Relaxed crystal structures

LiAlSi2N4 (Pc), relaxed in r2SCAN+rVV10:
{"group": "Pn", "cell": {"a": 6.136, "b": 5.167, "c": 4.871, "beta": 89.9}, "sites": [["Li", "2a", 0.623, 0.8348, 0.992], ["Al", "2a", 0.8752, 0.3353, 1.0008], ["Si", "2a", 0.1238, 0.8236, 0.0031], ["Si", "2a", 0.3729, 0.3287, 0.0041], ["N", "2a", 0.1109, 0.7935, 0.3593], ["N", "2a", 0.4, 0.328, 0.3601], ["N", "2a", 0.6373, 0.8495, 0.4181], ["N", "2a", 0.8467, 0.353, 0.3871]]}

NaAlSi2N4 (Pc), relaxed in r2SCAN+rVV10:
{"group": "Pn", "cell": {"a": 6.373, "b": 5.248, "c": 4.98, "beta": 89.92}, "sites": [["Na", "2a", 0.623, 0.8325, 0.99], ["Al", "2a", 0.8764, 0.3393, 1.0027], ["Si", "2a", 0.1246, 0.8121, 0.0038], ["Si", "2a", 0.3739, 0.3319, 0.0044], ["N", "2a", 0.1109, 0.7604, 0.3502], ["N", "2a", 0.4166, 0.3389, 0.3487], ["N", "2a", 0.6399, 0.8562, 0.4498], ["N", "2a", 0.8319, 0.3636, 0.3766]]}

Sr2(CN2)F2 (P63/mmc), relaxed in r2SCAN+rVV10:
{"group": "P6_3/mmc", "cell": {"a": 4.007, "c": 16.707}, "sites": [["Sr", "4f", "1/3", "2/3", 0.1016], ["F", "4f", "1/3", "2/3", 0.9521], ["C", "2b", 0, 0, 0.25], ["N", "4e", 0, 0, 0.1763]]}
